Relaxed crystal structures

LiInSn (F-43m), relaxed in r2SCAN+rVV10:
{"group": "F-43m", "cell": {"a": 6.696}, "sites": [["In", "4a", 0, 0, 0], ["Li", "4b", 0.5, 0.5, 0.5], ["Sn", "4c", 0.25, 0.25, 0.25]]}

Na3In3Sn5 (P-43m), relaxed in r2SCAN+rVV10:
{"group": "P-43m", "cell": {"a": 6.841}, "sites": [["In", "3c", 0, 0.5, 0.5], ["Na", "3d", 0.5, 0, 0], ["Sn", "1a", 0, 0, 0], ["Sn", "4e", 0.2627, 0.2627, 0.2627]]}

Li3In3Sn5 (P-43m), relaxed in r2SCAN+rVV10:
{"group": "P-43m", "cell": {"a": 6.666}, "sites": [["In", "3c", 0, 0.5, 0.5], ["Li", "3d", 0.5, 0, 0], ["Sn", "1a", 0, 0, 0], ["Sn", "4e", 0.257, 0.257, 0.257]]}

InSn2Sb (R3m), relaxed in r2SCAN+rVV10:
{"group": "R3m", "cell": {"a": 4.619, "c": 22.697}, "sites": [["In", "3a", 0, 0, 0], ["Sn", "3a", 0, 0, 0.1243], ["Sn", "3a", 0, 0, 0.4992], ["Sb", "3a", 0, 0, 0.6239]]}

In5SnBi3 (P-43m), relaxed in r2SCAN+rVV10:
{"group": "P-43m", "cell": {"a": 6.837}, "sites": [["Sn", "1a", 0, 0, 0], ["Bi", "3c", 0, 0.5, 0.5], ["In", "4e", 0.2375, 0.2375, 0.2375], ["In", "1b", 0.5, 0.5, 0.5]]}

Li3In3Sn5 (P-43m), relaxed in HSEsol:
{"group": "P-43m", "cell": {"a": 6.61}, "sites": [["In", "3c", 0, 0.5, 0.5], ["Li", "3d", 0.5, 0, 0], ["Sn", "1a", 0, 0, 0], ["Sn", "4e", 0.2568, 0.2568, 0.2568]]}

Li3In3Sn5 (P-42m), relaxed in r2SCAN+rVV10:
{"group": "P-42m", "cell": {"a": 6.675, "c": 6.658}, "sites": [["Sn", "1a", 0, 0, 0], ["In", "1d", 0.5, 0.5, 0], ["In", "2f", 0.5, 0, 0.5], ["Li", "2e", 0.5, 0, 0], ["Li", "1b", 0.5, 0.5, 0.5], ["Sn", "4n", 0.2478, 0.2478, 0.2558]]}

Li3In3Sn5 (P63mc), relaxed in r2SCAN+rVV10:
{"group": "P6_3mc", "cell": {"a": 9.373, "c": 7.666}, "sites": [["In", "6c", 0.1658, 0.8342, 0], ["Sn", "2b", "1/3", "2/3", 0.4967], ["Sn", "6c", 0.1636, 0.8364, 0.3765], ["Sn", "2b", "1/3", "2/3", 0.8818], ["Li", "6c", 0.5007, 0.4993, 0.2103]]}

Li3In3Sn5 (R3m), relaxed in r2SCAN+rVV10:
{"group": "R3m", "cell": {"a": 4.717, "c": 46.112}, "sites": [["Sn", "3a", 0, 0, 0], ["In", "3a", 0, 0, 0.2496], ["In", "3a", 0, 0, 0.5017], ["In", "3a", 0, 0, 0.7506], ["Sn", "3a", 0, 0, 0.0631], ["Sn", "3a", 0, 0, 0.3111], ["Sn", "3a", 0, 0, 0.5646], ["Sn", "3a", 0, 0, 0.8132], ["Li", "3a", 0, 0, 0.1273], ["Li", "3a", 0, 0, 0.3745], ["Li", "3a", 0, 0, 0.8769]]}
